Relaxed structures: Ima2 Sr2In2O5(100) on Fd-3m Ge(110)

2 cells of Sr2In2O5(100) on 3 of Ge(110), with [001] along [001]; the film is strained by −0.9% and −2.8% in the plane and +2.0% along its normal. The learned potential PET-MAD placed the film on the substrate, for up to three pairs of terminations. DFT then relaxed up to 6 Å on each side of the interface, with the rest of the substrate held and the rest of the film rigid, and the same atoms of each slab alone.

The interface (66 Ge, 6 H, 24 In, 60 O and 24 Sr atoms), relaxed in r2SCAN+rVV10:
180
Lattice="0 5.658 0 -12.0024 0 0 0 0 60.48" pbc="T T F"
H -11.991 1.942 6.56
H -7.991 1.942 6.56
H -3.99 1.942 6.56
H -10.001 5.136 6.557
H -6 5.136 6.557
H -1.999 5.136 6.557
Ge -11.999 2.852 7.802
Ge -7.998 2.852 7.802
Ge -3.997 2.852 7.802
Ge -9.998 4.229 7.802
Ge -5.997 4.229 7.802
Ge -1.997 4.229 7.802
Ge -9.998 0.001 9.774
Ge -5.998 0.001 9.774
Ge -1.997 0.001 9.774
Ge -11.998 1.418 9.773
Ge -7.998 1.418 9.773
Ge -3.997 1.418 9.773
Ge -12.001 2.829 11.776
Ge -8 2.829 11.776
Ge -3.999 2.829 11.776
Ge -9.999 4.246 11.776
Ge -5.999 4.246 11.776
Ge -1.998 4.246 11.776
Ge -10.002 0 13.777
Ge -6.001 0 13.777
Ge -2 0 13.777
Ge -8.002 1.415 13.777
Ge -4.001 1.415 13.777
Ge 0 1.415 13.777
Ge -8.002 2.829 15.777
Ge -4.001 2.829 15.777
Ge 0 2.829 15.777
Ge -10.002 4.244 15.777
Ge -6.001 4.244 15.777
Ge -2 4.244 15.777
Ge -10.002 0 17.777
Ge -6.001 0 17.777
Ge -2 0 17.777
Ge -8.002 1.415 17.777
Ge -4.001 1.415 17.777
Ge 0 1.415 17.777
Ge -8.002 2.829 19.778
Ge -4.001 2.829 19.778
Ge 0 2.829 19.778
Ge -10.002 4.244 19.778
Ge -6.001 4.244 19.778
Ge -2 4.244 19.778
Ge -10.002 0 21.778
Ge -6.001 0 21.778
Ge -2 0 21.778
Ge -8.002 1.415 21.778
Ge -4.001 1.415 21.778
Ge 0 1.415 21.778
Ge -6.007 4.237 23.75
Ge -8.011 2.823 23.804
Ge -3.993 2.832 23.772
Ge -0.004 2.828 23.761
Ge -2.012 4.249 23.795
Ge -9.994 4.25 23.816
Ge -5.992 0.044 25.691
Ge -0.023 1.333 25.695
Ge -3.998 1.484 25.808
Ge -2.064 5.603 25.849
Ge -7.996 1.459 25.86
Ge -9.972 5.639 25.867
Ge -0.01 2.756 27.647
Ge -5.942 4.373 27.71
Ge -4.119 2.74 27.948
Ge -7.902 2.911 27.916
Ge -2.035 4.135 27.907
Ge -10.028 4.166 27.905
In -5.702 0.871 29.192
In -11.956 0.768 29.263
O -1.671 5.207 29.291
O -7.598 1.927 29.404
O -10.336 5.042 29.464
O -5.269 0.591 31.139
O -0.073 1.012 31.261
O -2.597 3.221 31.336
Sr -8.922 0.85 31.411
Sr -0.146 3.611 31.43
Sr -5.1 3.598 31.502
Sr -2.671 0.72 31.551
O -10.318 2.418 32.924
O -6.879 4.568 33.205
O -9.901 5.203 33.19
In -5.716 0.676 33.306
O -7.532 1.763 33.297
O -3.998 5.069 33.311
In -11.653 0.783 33.377
O -4.378 2.24 33.39
O -1.007 4.86 33.435
In -8.649 3.544 33.489
In -2.629 3.493 33.455
O -1.182 2.063 33.897
Sr -2.852 0.747 35.141
Sr -11.588 3.619 35.097
Sr -5.459 3.61 35.128
Sr -8.86 0.768 35.162
O -11.233 0.528 35.62
O -5.232 0.528 35.62
O -9.131 3.348 35.623
O -3.13 3.348 35.623
O -8.007 0.21 37.436
O -2.006 0.21 37.436
In -6.034 0.942 37.435
In -0.033 0.942 37.435
O -6.358 3.034 37.435
O -0.356 3.034 37.435
In -8.33 3.777 37.436
In -2.329 3.777 37.436
O -11.23 0.523 39.248
O -5.229 0.523 39.248
O -9.132 3.345 39.247
O -3.131 3.345 39.247
Sr -8.817 0.78 39.743
Sr -2.816 0.78 39.743
Sr -11.546 3.592 39.74
Sr -5.544 3.592 39.74
O -7.142 2.153 41.214
O -1.141 2.153 41.214
O -7.199 4.978 41.21
O -1.198 4.978 41.21
In -11.675 0.714 41.477
In -5.674 0.714 41.477
In -8.675 3.544 41.476
In -2.673 3.544 41.476
O -10.196 2.144 41.742
O -4.195 2.144 41.742
O -10.147 4.979 41.742
O -4.146 4.979 41.742
Sr -8.544 0.762 43.215
Sr -2.543 0.762 43.215
Sr -11.815 3.603 43.212
Sr -5.814 3.603 43.212
O -6.13 0.519 43.707
O -0.129 0.519 43.707
O -8.233 3.357 43.705
O -2.231 3.357 43.705
O -9.358 0.205 45.52
O -3.357 0.205 45.52
In -11.331 0.948 45.52
In -5.33 0.948 45.52
O -11.008 3.039 45.52
O -5.007 3.039 45.52
In -9.035 3.771 45.52
In -3.034 3.771 45.52
O -6.132 0.516 47.331
O -0.131 0.516 47.331
O -8.23 3.352 47.332
O -2.228 3.352 47.332
Sr -8.545 0.763 47.825
Sr -2.544 0.763 47.825
Sr -11.818 3.609 47.828
Sr -5.816 3.609 47.828
O -10.208 2.16 49.189
O -4.207 2.16 49.189
O -10.15 4.965 49.286
O -4.149 4.965 49.286
In -11.642 0.716 49.482
In -5.64 0.716 49.482
In -8.646 3.538 49.641
In -2.645 3.538 49.641
O -7.092 2.135 49.799
O -1.091 2.135 49.799
O -7.125 4.971 49.834
O -1.123 4.971 49.834
Sr -11.431 3.551 51.198
Sr -5.43 3.551 51.198
Sr -8.717 0.811 51.514
Sr -2.716 0.811 51.514
O -9.113 3.328 51.676
O -3.112 3.328 51.676
O -11.164 0.637 51.848
O -5.162 0.637 51.848
In -6.056 0.709 53.614
In -0.055 0.709 53.614
O -7.94 0.655 53.906
O -1.938 0.655 53.906

The strained slab of Ima2 Sr2In2O5(100) alone (24 In, 60 O and 24 Sr atoms), relaxed in r2SCAN+rVV10:
108
Lattice="0 5.658 0 -12.0024 0 0 0 0 38.4" pbc="T T F"
O -8.517 1.264 6.86
O -4.82 2.537 7.256
In -6.609 1.775 7.364
In -9.461 2.867 7.606
O -10.527 4.464 7.802
Sr -3.415 1.208 8.788
O -7.771 3.269 8.781
O -6.099 0.507 8.93
O -2.434 3.343 9.009
Sr -8.671 0.062 9.126
Sr -5.359 3.89 9.227
Sr -0.104 3.675 9.411
O -10.195 1.966 10.02
O -4.372 2.297 10.912
O -10.186 4.81 10.95
O -4.062 5.192 10.877
In -8.655 3.288 11.011
In -5.79 0.731 11.123
In -2.674 3.613 11.083
In -11.589 0.783 11.199
O -7.214 4.806 11.28
O -1.109 5.061 11.259
O -0.965 2.287 11.468
O -7.305 1.966 11.723
Sr -2.832 0.819 12.711
Sr -5.569 3.574 12.818
Sr -8.762 0.47 12.857
Sr -11.562 3.701 12.92
O -11.239 0.527 13.317
O -5.238 0.527 13.317
O -9.137 3.346 13.319
O -3.136 3.346 13.319
O -8.013 0.208 15.132
O -2.012 0.208 15.132
In -6.04 0.94 15.132
In -0.039 0.94 15.132
O -6.364 3.032 15.132
O -0.362 3.032 15.132
In -8.336 3.775 15.132
In -2.335 3.775 15.132
O -11.236 0.521 16.944
O -5.235 0.521 16.944
O -9.139 3.343 16.943
O -3.137 3.343 16.943
Sr -8.823 0.778 17.44
Sr -2.822 0.778 17.44
Sr -11.552 3.591 17.436
Sr -5.55 3.591 17.436
O -7.148 2.151 18.91
O -1.147 2.151 18.91
O -7.205 4.976 18.907
O -1.204 4.976 18.907
In -11.681 0.712 19.174
In -5.68 0.712 19.174
In -8.681 3.542 19.173
In -2.679 3.542 19.173
O -10.202 2.142 19.438
O -4.201 2.142 19.438
O -10.153 4.977 19.439
O -4.152 4.977 19.439
Sr -8.55 0.761 20.911
Sr -2.549 0.761 20.911
Sr -11.821 3.601 20.909
Sr -5.82 3.601 20.909
O -6.137 0.517 21.404
O -0.135 0.517 21.404
O -8.239 3.356 21.402
O -2.237 3.356 21.402
O -9.364 0.203 23.216
O -3.363 0.203 23.216
In -11.337 0.946 23.217
In -5.336 0.946 23.217
O -11.014 3.037 23.217
O -5.013 3.037 23.217
In -9.041 3.769 23.216
In -3.04 3.769 23.216
O -6.138 0.514 25.028
O -0.137 0.514 25.028
O -8.236 3.35 25.029
O -2.235 3.35 25.029
Sr -8.551 0.761 25.521
Sr -2.55 0.761 25.521
Sr -11.824 3.607 25.525
Sr -5.822 3.607 25.525
O -10.214 2.159 26.886
O -4.213 2.159 26.886
O -10.156 4.963 26.982
O -4.155 4.963 26.982
In -11.648 0.714 27.178
In -5.646 0.714 27.178
In -8.653 3.536 27.338
In -2.651 3.536 27.338
O -7.098 2.134 27.495
O -1.097 2.134 27.495
O -7.131 4.97 27.53
O -1.129 4.97 27.53
Sr -11.437 3.55 28.895
Sr -5.436 3.55 28.895
Sr -8.724 0.81 29.21
Sr -2.722 0.81 29.21
O -9.119 3.326 29.372
O -3.118 3.326 29.372
O -11.17 0.635 29.545
O -5.169 0.635 29.545
In -6.062 0.707 31.31
In -0.061 0.707 31.31
O -7.946 0.653 31.602
O -1.945 0.653 31.602
